Relaxed structures from a DFT study of N at the Σ5 (210)[001] symmetric tilt grain boundary in fcc Cu

They can include metastable forms and reference structures, such as a clean host or a free molecule. Learned potentials proposed many of the starting structures, and made any amorphous part.

A periodic cell (Cu180N), relaxed in r2SCAN with the first 30 atoms held:
181
Lattice="10.727 0 0 3.5757 7.9954 0 0 0 24.6857" pbc="T T T"
Cu 2.682 3.903 0
Cu 6.257 3.903 0
Cu 9.833 3.903 0
Cu 4.47 7.901 0
Cu 8.045 7.901 0
Cu 11.621 7.901 0
Cu 4.47 2.358 1.133
Cu 8.045 2.358 1.133
Cu 11.621 2.358 1.133
Cu 6.257 6.355 1.133
Cu 9.833 6.355 1.133
Cu 13.409 6.355 1.133
Cu 2.682 0.771 1.672
Cu 6.257 0.771 1.672
Cu 9.833 0.771 1.672
Cu 4.47 4.769 1.672
Cu 8.045 4.769 1.672
Cu 11.621 4.769 1.672
Cu 2.682 0.771 23.013
Cu 6.257 0.771 23.013
Cu 9.833 0.771 23.013
Cu 4.47 4.769 23.013
Cu 8.045 4.769 23.013
Cu 11.621 4.769 23.013
Cu 4.47 2.358 23.553
Cu 8.045 2.358 23.553
Cu 11.621 2.358 23.553
Cu 6.257 6.355 23.553
Cu 9.833 6.355 23.553
Cu 13.409 6.355 23.553
Cu 2.683 3.192 2.556
Cu 6.258 3.192 2.557
Cu 9.832 3.191 2.557
Cu 4.469 7.187 2.559
Cu 8.044 7.189 2.557
Cu 11.623 7.188 2.557
Cu 0.892 1.541 3.392
Cu 4.471 1.544 3.393
Cu 8.046 1.543 3.394
Cu 2.685 5.538 3.397
Cu 6.257 5.538 3.398
Cu 9.832 5.539 3.394
Cu 4.471 3.948 4.15
Cu 8.043 3.948 4.148
Cu 11.623 3.948 4.147
Cu 6.256 7.946 4.145
Cu 9.835 7.946 4.14
Cu 13.409 7.944 4.146
Cu 2.68 2.34 4.948
Cu 6.26 2.341 4.955
Cu 9.833 2.339 4.952
Cu 4.471 6.334 4.961
Cu 8.044 6.337 4.953
Cu 11.623 6.335 4.952
Cu 0.89 0.722 5.761
Cu 4.474 0.73 5.754
Cu 8.044 0.724 5.761
Cu 2.684 4.72 5.773
Cu 6.258 4.72 5.774
Cu 9.833 4.719 5.761
Cu 4.468 3.119 6.543
Cu 8.052 3.113 6.545
Cu 11.618 3.116 6.541
Cu 6.257 7.114 6.538
Cu 9.836 7.114 6.528
Cu 13.408 7.111 6.541
Cu 2.681 1.509 7.331
Cu 9.827 1.497 7.345
Cu 8.058 5.491 7.344
Cu 11.611 5.501 7.342
Cu 6.265 1.509 7.352
Cu 4.471 5.491 7.37
Cu 8.061 7.892 8.126
Cu 2.665 3.887 8.187
Cu 6.266 3.881 8.171
Cu 9.842 3.891 8.174
Cu 4.472 7.89 8.158
Cu 11.601 7.884 8.157
Cu 4.46 2.302 8.907
Cu 8.068 2.309 8.931
Cu 11.611 2.3 8.897
Cu 6.292 6.272 8.896
Cu 9.814 6.321 8.917
Cu 13.4 6.29 8.901
Cu 9.782 0.624 9.721
Cu 2.725 0.657 9.684
Cu 11.598 4.761 9.732
Cu 6.257 0.691 9.757
Cu 4.461 4.589 9.781
Cu 8.074 4.628 9.762
Cu 4.525 6.962 10.534
Cu 8.031 7.142 10.605
Cu 2.578 3.124 10.746
Cu 6.271 3.092 10.671
Cu 9.914 3.115 10.743
Cu 11.584 7.109 10.705
Cu 0.901 1.186 11.091
Cu 8.059 1.529 11.197
Cu 4.443 1.557 11.178
Cu 6.31 5.49 11.185
Cu 2.72 5.571 11.193
Cu 9.745 5.581 11.209
N 11.608 2.893 11.774
Cu 6.201 0.092 12.336
Cu 4.497 4.054 12.345
Cu 6.316 7.963 12.303
Cu 13.388 7.986 12.322
Cu 8.024 4.024 12.362
Cu 11.606 4.604 12.503
Cu 0.892 1.766 13.383
Cu 8.05 1.646 13.467
Cu 4.444 1.691 13.453
Cu 2.803 5.737 13.492
Cu 6.248 5.66 13.46
Cu 9.701 5.745 13.5
Cu 6.256 3.237 14.038
Cu 11.611 7.208 13.958
Cu 4.527 7.332 14.031
Cu 2.702 3.331 14.082
Cu 9.795 3.316 14.088
Cu 7.974 7.301 14.077
Cu 6.249 0.801 14.889
Cu 9.851 0.821 14.868
Cu 2.655 0.884 14.905
Cu 4.504 4.83 14.935
Cu 7.999 4.826 14.939
Cu 11.614 4.887 14.957
Cu 8.04 2.444 15.743
Cu 4.471 2.456 15.746
Cu 11.605 2.474 15.722
Cu 6.245 6.469 15.757
Cu 9.806 6.464 15.775
Cu 13.429 6.468 15.763
Cu 4.45 0.048 16.518
Cu 8.05 0.026 16.474
Cu 0.894 0.05 16.508
Cu 2.682 4.044 16.52
Cu 6.254 4.025 16.526
Cu 9.82 4.045 16.523
Cu 2.673 1.64 17.318
Cu 6.258 1.62 17.305
Cu 9.829 1.627 17.302
Cu 4.472 5.631 17.331
Cu 8.03 5.634 17.333
Cu 11.619 5.639 17.334
Cu 4.467 3.225 18.134
Cu 8.042 3.224 18.131
Cu 11.614 3.23 18.123
Cu 6.249 7.234 18.139
Cu 9.83 7.23 18.139
Cu 13.408 7.229 18.133
Cu 0.887 0.824 18.905
Cu 4.469 0.821 18.909
Cu 8.043 0.815 18.895
Cu 2.679 4.819 18.913
Cu 6.254 4.817 18.915
Cu 9.828 4.819 18.913
Cu 2.676 2.418 19.721
Cu 6.257 2.414 19.716
Cu 9.83 2.417 19.716
Cu 4.467 6.417 19.728
Cu 8.04 6.419 19.727
Cu 11.62 6.417 19.728
Cu 2.68 0.014 20.535
Cu 6.257 0.011 20.538
Cu 9.829 0.01 20.533
Cu 4.468 4.007 20.533
Cu 8.043 4.007 20.534
Cu 11.618 4.008 20.53
Cu 0.89 1.584 21.283
Cu 4.469 1.586 21.283
Cu 8.045 1.583 21.28
Cu 2.681 5.58 21.287
Cu 6.255 5.582 21.286
Cu 9.832 5.583 21.284
Cu 2.68 3.216 22.127
Cu 6.258 3.214 22.125
Cu 9.833 3.216 22.126
Cu 4.469 7.216 22.128
Cu 8.044 7.214 22.13
Cu 11.621 7.214 22.131

A slab (Cu180N), relaxed in r2SCAN with the first 30 atoms held:
181
Lattice="10.727 0 0 3.5757 7.9954 0 0 0 36.25" pbc="T T F"
Cu 2.678 0.809 16.051
Cu 6.254 0.809 16.051
Cu 9.829 0.809 16.051
Cu 4.466 4.806 16.051
Cu 8.042 4.806 16.051
Cu 11.617 4.806 16.051
Cu 4.466 2.399 16.594
Cu 8.042 2.399 16.594
Cu 11.617 2.399 16.594
Cu 6.254 6.396 16.594
Cu 9.829 6.396 16.594
Cu 13.405 6.396 16.594
Cu 2.678 3.949 17.728
Cu 6.254 3.949 17.728
Cu 9.829 3.949 17.728
Cu 4.466 7.947 17.728
Cu 8.042 7.947 17.728
Cu 11.617 7.947 17.728
Cu 4.466 2.401 18.861
Cu 8.042 2.401 18.861
Cu 11.617 2.401 18.861
Cu 6.254 6.399 18.861
Cu 9.829 6.399 18.861
Cu 13.405 6.399 18.861
Cu 2.678 0.811 19.405
Cu 6.254 0.811 19.405
Cu 9.829 0.811 19.405
Cu 4.466 4.809 19.405
Cu 8.042 4.809 19.405
Cu 11.617 4.809 19.405
Cu 0.887 1.634 6.489
Cu 4.463 1.634 6.488
Cu 8.038 1.634 6.49
Cu 2.675 5.631 6.489
Cu 6.251 5.632 6.489
Cu 9.826 5.631 6.489
Cu 2.675 3.215 7.162
Cu 6.25 3.215 7.162
Cu 9.826 3.215 7.163
Cu 4.463 7.213 7.162
Cu 8.038 7.213 7.162
Cu 11.614 7.212 7.163
Cu 2.675 0.799 7.91
Cu 6.25 0.798 7.911
Cu 9.827 0.799 7.912
Cu 4.463 4.796 7.911
Cu 8.038 4.796 7.911
Cu 11.614 4.796 7.911
Cu 4.463 2.432 8.766
Cu 8.039 2.432 8.766
Cu 11.615 2.432 8.766
Cu 6.251 6.429 8.766
Cu 9.826 6.429 8.766
Cu 13.403 6.43 8.766
Cu 0.888 0.027 9.559
Cu 4.463 0.026 9.559
Cu 8.039 0.026 9.559
Cu 2.676 4.024 9.559
Cu 6.251 4.024 9.559
Cu 9.827 4.024 9.56
Cu 2.677 1.614 10.349
Cu 6.252 1.614 10.35
Cu 9.828 1.614 10.35
Cu 4.465 5.612 10.35
Cu 8.04 5.612 10.35
Cu 11.616 5.612 10.349
Cu 4.465 3.213 11.157
Cu 8.04 3.213 11.157
Cu 11.616 3.213 11.156
Cu 6.253 7.21 11.157
Cu 9.828 7.21 11.156
Cu 13.404 7.21 11.157
Cu 0.889 0.817 11.951
Cu 4.465 0.817 11.951
Cu 8.04 0.817 11.951
Cu 2.677 4.815 11.952
Cu 6.252 4.815 11.952
Cu 9.828 4.815 11.952
Cu 2.677 2.421 12.757
Cu 6.252 2.422 12.757
Cu 9.828 2.422 12.756
Cu 4.464 6.42 12.757
Cu 8.04 6.419 12.757
Cu 11.616 6.42 12.756
Cu 2.677 0.021 13.564
Cu 6.252 0.021 13.563
Cu 9.828 0.021 13.563
Cu 4.464 4.019 13.564
Cu 8.04 4.019 13.563
Cu 11.616 4.019 13.563
Cu 0.889 1.604 14.326
Cu 4.465 1.604 14.326
Cu 8.04 1.604 14.326
Cu 2.677 5.602 14.326
Cu 6.253 5.601 14.326
Cu 9.829 5.601 14.327
Cu 2.678 3.242 15.162
Cu 6.254 3.242 15.163
Cu 9.83 3.242 15.162
Cu 4.466 7.241 15.163
Cu 8.042 7.24 15.162
Cu 11.617 7.24 15.163
Cu 2.677 3.241 20.294
Cu 6.255 3.241 20.295
Cu 9.829 3.24 20.295
Cu 4.467 7.238 20.294
Cu 8.042 7.238 20.296
Cu 11.616 7.239 20.294
Cu 0.889 1.603 21.13
Cu 4.466 1.603 21.132
Cu 8.041 1.603 21.132
Cu 2.675 5.6 21.131
Cu 6.253 5.601 21.133
Cu 9.831 5.601 21.131
Cu 2.677 0.022 21.885
Cu 6.254 0.023 21.886
Cu 9.828 0.02 21.884
Cu 4.465 4.02 21.882
Cu 8.042 4.021 21.889
Cu 11.614 4.017 21.889
Cu 2.677 2.422 22.702
Cu 6.253 2.421 22.703
Cu 9.827 2.421 22.704
Cu 4.462 6.42 22.703
Cu 8.042 6.418 22.703
Cu 11.615 6.419 22.704
Cu 0.885 0.817 23.505
Cu 4.465 0.817 23.506
Cu 8.042 0.816 23.508
Cu 2.676 4.815 23.507
Cu 6.253 4.812 23.508
Cu 9.827 4.811 23.508
Cu 4.464 3.217 24.287
Cu 8.039 3.216 24.295
Cu 11.615 3.218 24.296
Cu 6.253 7.211 24.287
Cu 9.826 7.213 24.291
Cu 13.402 7.216 24.294
Cu 2.671 1.615 25.098
Cu 6.254 1.612 25.103
Cu 9.829 1.617 25.107
Cu 4.464 5.611 25.103
Cu 8.043 5.609 25.108
Cu 11.61 5.612 25.107
Cu 0.893 0.015 25.896
Cu 4.458 0.014 25.891
Cu 8.037 0.014 25.899
Cu 2.674 4.009 25.901
Cu 6.252 4.008 25.908
Cu 9.827 4.007 25.919
Cu 4.461 2.43 26.688
Cu 8.039 2.429 26.701
Cu 11.614 2.433 26.701
Cu 6.25 6.425 26.692
Cu 9.823 6.43 26.709
Cu 13.404 6.427 26.691
Cu 2.68 0.839 27.481
Cu 6.236 0.838 27.482
Cu 9.833 0.832 27.479
Cu 4.463 4.831 27.485
Cu 8.026 4.829 27.494
Cu 11.624 4.845 27.492
Cu 2.678 3.221 28.347
Cu 4.47 7.2 28.334
Cu 8.03 7.214 28.322
Cu 11.613 7.223 28.336
Cu 6.235 3.197 28.366
Cu 9.836 3.169 28.37
Cu 0.934 1.596 29.082
Cu 4.429 1.635 29.088
Cu 8.021 1.605 29.075
Cu 2.687 5.622 29.086
Cu 6.24 5.603 29.086
Cu 9.822 5.719 29.147
Cu 2.683 0.013 29.768
Cu 9.84 0.038 29.757
Cu 6.223 0.109 29.766
Cu 4.453 4.045 29.781
Cu 7.997 4.022 29.84
Cu 11.662 4.036 29.841
N 9.829 4.109 30.107

A slab (Cu179N), relaxed in r2SCAN with the first 30 atoms held:
180
Lattice="10.727 0 0 3.5757 7.9954 0 0 0 36.25" pbc="T T F"
Cu 2.678 0.809 16.051
Cu 6.254 0.809 16.051
Cu 9.829 0.809 16.051
Cu 4.466 4.806 16.051
Cu 8.042 4.806 16.051
Cu 11.617 4.806 16.051
Cu 4.466 2.399 16.594
Cu 8.042 2.399 16.594
Cu 11.617 2.399 16.594
Cu 6.254 6.396 16.594
Cu 9.829 6.396 16.594
Cu 13.405 6.396 16.594
Cu 2.678 3.949 17.728
Cu 6.254 3.949 17.728
Cu 9.829 3.949 17.728
Cu 4.466 7.947 17.728
Cu 8.042 7.947 17.728
Cu 11.617 7.947 17.728
Cu 4.466 2.401 18.861
Cu 8.042 2.401 18.861
Cu 11.617 2.401 18.861
Cu 6.254 6.399 18.861
Cu 9.829 6.399 18.861
Cu 13.405 6.399 18.861
Cu 2.678 0.811 19.405
Cu 6.254 0.811 19.405
Cu 9.829 0.811 19.405
Cu 4.466 4.809 19.405
Cu 8.042 4.809 19.405
Cu 11.617 4.809 19.405
Cu 0.887 1.619 6.49
Cu 4.462 1.62 6.49
Cu 8.039 1.62 6.49
Cu 2.675 5.617 6.492
Cu 6.25 5.618 6.49
Cu 9.826 5.617 6.49
Cu 2.674 3.201 7.165
Cu 6.25 3.202 7.163
Cu 9.826 3.201 7.164
Cu 4.463 7.199 7.164
Cu 8.038 7.199 7.162
Cu 11.614 7.199 7.164
Cu 2.674 0.786 7.912
Cu 6.25 0.786 7.912
Cu 9.826 0.786 7.912
Cu 4.463 4.784 7.914
Cu 8.038 4.784 7.911
Cu 11.614 4.784 7.914
Cu 4.463 2.42 8.767
Cu 8.039 2.42 8.767
Cu 11.614 2.42 8.767
Cu 6.251 6.418 8.767
Cu 9.826 6.418 8.767
Cu 13.402 6.418 8.768
Cu 0.888 0.015 9.561
Cu 4.463 0.016 9.559
Cu 8.039 0.016 9.561
Cu 2.675 4.013 9.561
Cu 6.252 4.013 9.56
Cu 9.826 4.013 9.56
Cu 2.676 1.605 10.35
Cu 6.252 1.605 10.351
Cu 9.828 1.605 10.35
Cu 4.465 5.603 10.352
Cu 8.04 5.602 10.35
Cu 11.615 5.603 10.351
Cu 4.465 3.204 11.157
Cu 8.04 3.204 11.158
Cu 11.616 3.204 11.158
Cu 6.253 7.202 11.158
Cu 9.828 7.202 11.158
Cu 13.404 7.202 11.158
Cu 0.889 0.81 11.953
Cu 4.465 0.81 11.951
Cu 8.04 0.81 11.953
Cu 2.677 4.808 11.952
Cu 6.253 4.807 11.952
Cu 9.828 4.807 11.953
Cu 2.677 2.416 12.756
Cu 6.253 2.415 12.757
Cu 9.828 2.415 12.756
Cu 4.465 6.414 12.758
Cu 8.04 6.413 12.757
Cu 11.616 6.413 12.758
Cu 2.677 0.016 13.564
Cu 6.252 0.016 13.565
Cu 9.828 0.016 13.564
Cu 4.465 4.013 13.564
Cu 8.04 4.013 13.564
Cu 11.616 4.014 13.563
Cu 0.889 1.6 14.327
Cu 4.465 1.601 14.326
Cu 8.041 1.6 14.328
Cu 2.677 5.598 14.327
Cu 6.253 5.598 14.326
Cu 9.829 5.598 14.328
Cu 2.678 3.24 15.162
Cu 6.254 3.24 15.162
Cu 9.83 3.24 15.162
Cu 4.466 7.238 15.164
Cu 8.042 7.238 15.162
Cu 11.617 7.238 15.164
Cu 2.677 3.24 20.293
Cu 6.255 3.243 20.294
Cu 9.83 3.243 20.29
Cu 4.465 7.238 20.296
Cu 8.042 7.238 20.293
Cu 11.617 7.238 20.292
Cu 0.888 1.6 21.13
Cu 4.467 1.602 21.133
Cu 8.04 1.602 21.128
Cu 2.675 5.597 21.13
Cu 6.253 5.6 21.134
Cu 9.831 5.598 21.134
Cu 2.679 0.017 21.883
Cu 6.252 0.016 21.883
Cu 9.826 0.016 21.889
Cu 4.463 4.014 21.884
Cu 8.043 4.014 21.893
Cu 11.615 4.013 21.89
Cu 2.675 2.414 22.701
Cu 6.254 2.417 22.702
Cu 9.828 2.416 22.695
Cu 4.459 6.41 22.703
Cu 8.043 6.412 22.701
Cu 11.618 6.415 22.704
Cu 0.887 0.804 23.5
Cu 4.465 0.807 23.508
Cu 8.041 0.81 23.501
Cu 2.671 4.803 23.506
Cu 6.252 4.804 23.508
Cu 9.832 4.803 23.514
Cu 4.458 3.208 24.289
Cu 8.047 3.206 24.303
Cu 11.613 3.201 24.303
Cu 6.249 7.203 24.281
Cu 9.83 7.204 24.287
Cu 13.402 7.204 24.298
Cu 2.667 1.599 25.102
Cu 6.256 1.607 25.099
Cu 9.831 1.605 25.098
Cu 4.456 5.604 25.102
Cu 8.043 5.604 25.097
Cu 11.615 5.602 25.104
Cu 0.884 0.004 25.904
Cu 4.463 0.002 25.901
Cu 8.037 0.007 25.899
Cu 2.665 4.004 25.905
Cu 6.252 4 25.896
Cu 9.837 3.996 25.929
Cu 4.461 2.408 26.674
Cu 8.039 2.412 26.706
Cu 11.622 2.42 26.718
Cu 6.249 6.406 26.674
Cu 9.837 6.411 26.68
Cu 13.387 6.413 26.701
Cu 2.672 0.815 27.497
Cu 6.251 0.822 27.493
Cu 9.822 0.82 27.473
Cu 4.458 4.802 27.476
Cu 8.046 4.809 27.478
Cu 11.61 4.794 27.541
Cu 2.664 3.182 28.328
Cu 6.241 3.173 28.323
Cu 4.475 7.153 28.328
Cu 8.029 7.187 28.309
Cu 11.6 7.16 28.331
Cu 9.871 3.243 28.403
Cu 9.797 5.64 29.047
Cu 0.941 1.575 29.127
Cu 4.449 1.618 29.083
Cu 2.681 5.565 29.054
Cu 6.249 5.603 29.066
Cu 7.995 1.608 29.157
N 9.842 1.748 29.61
Cu 6.211 0.016 29.76
Cu 4.485 4.02 29.754
Cu 7.977 4.08 29.769
Cu 13.392 7.877 29.793
Cu 6.287 7.988 29.766

A slab (Cu179), relaxed in r2SCAN with the first 30 atoms held:
179
Lattice="10.727 0 0 3.5757 7.9954 0 0 0 36.25" pbc="T T F"
Cu 2.678 0.809 16.051
Cu 6.254 0.809 16.051
Cu 9.829 0.809 16.051
Cu 4.466 4.806 16.051
Cu 8.042 4.806 16.051
Cu 11.617 4.806 16.051
Cu 4.466 2.399 16.594
Cu 8.042 2.399 16.594
Cu 11.617 2.399 16.594
Cu 6.254 6.396 16.594
Cu 9.829 6.396 16.594
Cu 13.405 6.396 16.594
Cu 2.678 3.949 17.728
Cu 6.254 3.949 17.728
Cu 9.829 3.949 17.728
Cu 4.466 7.947 17.728
Cu 8.042 7.947 17.728
Cu 11.617 7.947 17.728
Cu 4.466 2.401 18.861
Cu 8.042 2.401 18.861
Cu 11.617 2.401 18.861
Cu 6.254 6.399 18.861
Cu 9.829 6.399 18.861
Cu 13.405 6.399 18.861
Cu 2.678 0.811 19.405
Cu 6.254 0.811 19.405
Cu 9.829 0.811 19.405
Cu 4.466 4.809 19.405
Cu 8.042 4.809 19.405
Cu 11.617 4.809 19.405
Cu 0.887 1.621 6.489
Cu 4.462 1.621 6.489
Cu 8.038 1.621 6.489
Cu 2.674 5.619 6.489
Cu 6.25 5.619 6.489
Cu 9.825 5.619 6.489
Cu 2.674 3.202 7.163
Cu 6.25 3.202 7.162
Cu 9.825 3.202 7.163
Cu 4.462 7.2 7.162
Cu 8.038 7.2 7.162
Cu 11.613 7.2 7.162
Cu 2.675 0.787 7.911
Cu 6.25 0.787 7.911
Cu 9.826 0.786 7.911
Cu 4.462 4.784 7.911
Cu 8.038 4.785 7.911
Cu 11.613 4.785 7.911
Cu 4.463 2.42 8.766
Cu 8.038 2.42 8.766
Cu 11.614 2.421 8.766
Cu 6.251 6.418 8.766
Cu 9.826 6.418 8.766
Cu 13.402 6.418 8.766
Cu 0.887 0.016 9.559
Cu 4.463 0.016 9.559
Cu 8.038 0.016 9.559
Cu 2.675 4.014 9.559
Cu 6.251 4.014 9.559
Cu 9.826 4.014 9.56
Cu 2.676 1.605 10.349
Cu 6.252 1.605 10.35
Cu 9.827 1.605 10.35
Cu 4.464 5.603 10.35
Cu 8.04 5.603 10.35
Cu 11.615 5.603 10.35
Cu 4.464 3.205 11.157
Cu 8.04 3.205 11.157
Cu 11.616 3.205 11.157
Cu 6.252 7.202 11.157
Cu 9.828 7.202 11.157
Cu 13.404 7.202 11.156
Cu 0.889 0.81 11.951
Cu 4.464 0.81 11.951
Cu 8.04 0.81 11.951
Cu 2.677 4.808 11.952
Cu 6.252 4.808 11.951
Cu 9.828 4.808 11.952
Cu 2.677 2.416 12.756
Cu 6.252 2.416 12.756
Cu 9.828 2.416 12.756
Cu 4.464 6.414 12.756
Cu 8.04 6.414 12.756
Cu 11.616 6.414 12.756
Cu 2.677 0.017 13.564
Cu 6.252 0.016 13.564
Cu 9.828 0.017 13.563
Cu 4.464 4.014 13.564
Cu 8.04 4.014 13.564
Cu 11.616 4.014 13.563
Cu 0.889 1.601 14.326
Cu 4.465 1.601 14.326
Cu 8.04 1.601 14.326
Cu 2.677 5.599 14.326
Cu 6.252 5.599 14.326
Cu 9.828 5.599 14.327
Cu 2.678 3.24 15.161
Cu 6.253 3.24 15.162
Cu 9.83 3.24 15.162
Cu 4.466 7.238 15.162
Cu 8.042 7.238 15.161
Cu 11.617 7.238 15.162
Cu 2.678 3.24 20.293
Cu 6.254 3.241 20.293
Cu 9.83 3.241 20.293
Cu 4.466 7.236 20.295
Cu 8.042 7.237 20.294
Cu 11.617 7.237 20.293
Cu 0.889 1.6 21.131
Cu 4.466 1.601 21.133
Cu 8.041 1.601 21.131
Cu 2.676 5.598 21.132
Cu 6.254 5.599 21.134
Cu 9.829 5.598 21.132
Cu 2.677 0.016 21.885
Cu 6.253 0.017 21.886
Cu 9.827 0.016 21.884
Cu 4.464 4.015 21.885
Cu 8.04 4.014 21.886
Cu 11.616 4.014 21.887
Cu 2.675 2.415 22.701
Cu 6.252 2.418 22.701
Cu 9.829 2.417 22.7
Cu 4.462 6.411 22.704
Cu 8.042 6.412 22.704
Cu 11.615 6.414 22.704
Cu 0.888 0.806 23.503
Cu 4.463 0.808 23.506
Cu 8.041 0.811 23.504
Cu 2.673 4.805 23.507
Cu 6.251 4.806 23.509
Cu 9.83 4.806 23.508
Cu 4.46 3.209 24.292
Cu 8.043 3.21 24.292
Cu 11.615 3.207 24.296
Cu 6.251 7.204 24.291
Cu 9.83 7.207 24.294
Cu 13.401 7.205 24.292
Cu 2.671 1.604 25.102
Cu 6.251 1.608 25.096
Cu 9.832 1.607 25.098
Cu 4.457 5.601 25.106
Cu 8.045 5.602 25.106
Cu 11.615 5.6 25.11
Cu 0.884 0 25.902
Cu 4.463 0.001 25.902
Cu 8.041 0.008 25.898
Cu 2.665 4.002 25.91
Cu 6.251 4.002 25.904
Cu 9.835 4.002 25.909
Cu 4.458 2.414 26.687
Cu 8.042 2.416 26.687
Cu 11.613 2.424 26.706
Cu 6.25 6.411 26.69
Cu 9.837 6.409 26.693
Cu 13.388 6.408 26.695
Cu 2.675 0.82 27.485
Cu 6.251 0.821 27.479
Cu 9.821 0.823 27.483
Cu 4.456 4.809 27.487
Cu 8.044 4.815 27.487
Cu 11.61 4.788 27.557
Cu 2.641 3.195 28.349
Cu 6.25 3.175 28.327
Cu 9.855 3.198 28.349
Cu 4.463 7.17 28.338
Cu 8.037 7.191 28.336
Cu 11.61 7.177 28.335
Cu 0.882 1.572 29.04
Cu 4.45 1.611 29.08
Cu 8.051 1.608 29.077
Cu 2.679 5.599 29.058
Cu 6.254 5.601 29.079
Cu 9.812 5.609 29.06
Cu 4.476 4.014 29.748
Cu 8.024 4.012 29.749
Cu 2.673 0.019 29.761
Cu 6.253 0.033 29.756
Cu 9.82 0.012 29.757

A slab (Cu180N), relaxed in r2SCAN with the first 30 atoms held:
181
Lattice="10.727 0 0 3.5757 7.9954 0 0 0 36.25" pbc="T T F"
Cu 2.678 0.809 16.051
Cu 6.254 0.809 16.051
Cu 9.829 0.809 16.051
Cu 4.466 4.806 16.051
Cu 8.042 4.806 16.051
Cu 11.617 4.806 16.051
Cu 4.466 2.399 16.594
Cu 8.042 2.399 16.594
Cu 11.617 2.399 16.594
Cu 6.254 6.396 16.594
Cu 9.829 6.396 16.594
Cu 13.405 6.396 16.594
Cu 2.678 3.949 17.728
Cu 6.254 3.949 17.728
Cu 9.829 3.949 17.728
Cu 4.466 7.947 17.728
Cu 8.042 7.947 17.728
Cu 11.617 7.947 17.728
Cu 4.466 2.401 18.861
Cu 8.042 2.401 18.861
Cu 11.617 2.401 18.861
Cu 6.254 6.399 18.861
Cu 9.829 6.399 18.861
Cu 13.405 6.399 18.861
Cu 2.678 0.811 19.405
Cu 6.254 0.811 19.405
Cu 9.829 0.811 19.405
Cu 4.466 4.809 19.405
Cu 8.042 4.809 19.405
Cu 11.617 4.809 19.405
Cu 0.887 1.619 6.49
Cu 4.463 1.619 6.491
Cu 8.038 1.62 6.49
Cu 2.675 5.617 6.492
Cu 6.25 5.617 6.49
Cu 9.826 5.617 6.491
Cu 2.675 3.201 7.164
Cu 6.25 3.201 7.163
Cu 9.826 3.201 7.164
Cu 4.463 7.199 7.165
Cu 8.038 7.199 7.163
Cu 11.614 7.199 7.165
Cu 2.675 0.785 7.912
Cu 6.251 0.785 7.912
Cu 9.826 0.785 7.913
Cu 4.463 4.783 7.914
Cu 8.038 4.783 7.912
Cu 11.614 4.783 7.914
Cu 4.463 2.419 8.767
Cu 8.039 2.419 8.767
Cu 11.614 2.419 8.767
Cu 6.251 6.417 8.767
Cu 9.826 6.417 8.767
Cu 13.402 6.417 8.768
Cu 0.888 0.015 9.561
Cu 4.463 0.015 9.56
Cu 8.039 0.015 9.561
Cu 2.675 4.013 9.56
Cu 6.252 4.013 9.56
Cu 9.827 4.013 9.56
Cu 2.677 1.604 10.351
Cu 6.252 1.604 10.351
Cu 9.828 1.604 10.35
Cu 4.465 5.602 10.351
Cu 8.04 5.602 10.351
Cu 11.615 5.602 10.351
Cu 4.465 3.204 11.158
Cu 8.04 3.204 11.157
Cu 11.616 3.204 11.157
Cu 6.253 7.202 11.158
Cu 9.828 7.202 11.158
Cu 13.404 7.202 11.158
Cu 0.889 0.81 11.953
Cu 4.465 0.81 11.952
Cu 8.04 0.809 11.953
Cu 2.677 4.807 11.952
Cu 6.253 4.807 11.952
Cu 9.828 4.807 11.953
Cu 2.676 2.415 12.757
Cu 6.253 2.415 12.757
Cu 9.828 2.415 12.756
Cu 4.465 6.413 12.758
Cu 8.04 6.413 12.757
Cu 11.616 6.413 12.758
Cu 2.677 0.016 13.564
Cu 6.252 0.016 13.565
Cu 9.828 0.016 13.564
Cu 4.465 4.013 13.564
Cu 8.04 4.013 13.563
Cu 11.616 4.013 13.563
Cu 0.889 1.6 14.328
Cu 4.465 1.601 14.326
Cu 8.041 1.601 14.328
Cu 2.677 5.598 14.327
Cu 6.253 5.598 14.326
Cu 9.829 5.598 14.327
Cu 2.678 3.24 15.162
Cu 6.254 3.24 15.162
Cu 9.83 3.24 15.162
Cu 4.466 7.238 15.163
Cu 8.042 7.238 15.162
Cu 11.617 7.238 15.164
Cu 2.677 3.24 20.294
Cu 6.255 3.241 20.295
Cu 9.83 3.241 20.293
Cu 4.465 7.239 20.294
Cu 8.042 7.238 20.291
Cu 11.618 7.238 20.293
Cu 0.889 1.602 21.13
Cu 4.467 1.602 21.134
Cu 8.04 1.601 21.131
Cu 2.675 5.598 21.13
Cu 6.253 5.6 21.133
Cu 9.831 5.599 21.133
Cu 2.679 0.019 21.882
Cu 6.252 0.017 21.882
Cu 9.827 0.019 21.888
Cu 4.465 4.015 21.884
Cu 8.043 4.015 21.89
Cu 11.615 4.013 21.892
Cu 2.675 2.416 22.704
Cu 6.254 2.416 22.704
Cu 9.827 2.415 22.702
Cu 4.46 6.413 22.699
Cu 8.042 6.415 22.698
Cu 11.618 6.415 22.703
Cu 0.888 0.809 23.502
Cu 4.465 0.809 23.511
Cu 8.04 0.807 23.507
Cu 2.674 4.804 23.506
Cu 6.254 4.806 23.505
Cu 9.83 4.804 23.51
Cu 4.463 3.209 24.29
Cu 8.044 3.206 24.3
Cu 11.613 3.203 24.305
Cu 6.249 7.209 24.281
Cu 9.829 7.205 24.285
Cu 13.404 7.206 24.294
Cu 2.672 1.604 25.108
Cu 6.256 1.603 25.107
Cu 9.825 1.602 25.107
Cu 4.463 5.607 25.097
Cu 8.039 5.607 25.094
Cu 11.615 5.605 25.1
Cu 0.887 0.01 25.902
Cu 4.463 0.004 25.905
Cu 8.037 0 25.913
Cu 2.675 4.005 25.904
Cu 6.253 3.998 25.894
Cu 9.823 3.997 25.918
Cu 4.465 2.411 26.684
Cu 8.031 2.409 26.712
Cu 11.617 2.414 26.714
Cu 6.25 6.413 26.675
Cu 9.825 6.416 26.681
Cu 13.402 6.42 26.695
Cu 2.671 0.821 27.501
Cu 6.252 0.816 27.507
Cu 9.826 0.816 27.491
Cu 4.471 4.81 27.473
Cu 8.034 4.815 27.478
Cu 11.608 4.816 27.48
Cu 2.687 3.176 28.337
Cu 6.239 3.18 28.336
Cu 4.479 7.174 28.326
Cu 8.025 7.18 28.32
Cu 9.824 3.227 28.378
Cu 11.606 7.157 28.35
Cu 4.46 1.609 29.092
Cu 2.708 5.579 29.068
Cu 6.236 5.606 29.076
Cu 9.806 5.627 29.073
Cu 0.938 1.617 29.176
Cu 7.982 1.601 29.174
N 9.82 1.749 29.654
Cu 2.704 0.002 29.773
Cu 4.471 4.018 29.773
Cu 7.98 4.091 29.782
Cu 11.661 4.11 29.778
Cu 13.412 7.881 29.814
Cu 9.781 7.994 29.774
